Relaxed surfaces of Cu3Br2Cl (Imm2)

Miller indices refer to the conventional cell with roughly a = 3.9 Å, b = 11.6 Å, c = 5.5 Å. A slab's termination, or an adsorbate's site, needn't be the most stable one. Unless it was free, the lattice is the bulk crystal's, which may come from another functional.

A (010) slab (4 Br, 2 Cl and 6 Cu atoms), relaxed in RPBE with the first 4 atoms held:
12
Lattice="4.0628 0 0 0 5.7354 0 0 0 24.2578" pbc="T T F"
Cu 2.031 4.265 11.047
Br 0 0.027 11.093
Cu 0 1.398 13.21
Br 2.031 2.895 13.165
Br 0 5.704 6.87
Cu 2.031 4.801 7.894
Cu 0 1.221 8.916
Cl 2.031 2.838 9.127
Cl 0 5.705 15.131
Cu 2.031 4.089 15.342
Cu 0 1.933 16.364
Br 2.031 2.837 17.387
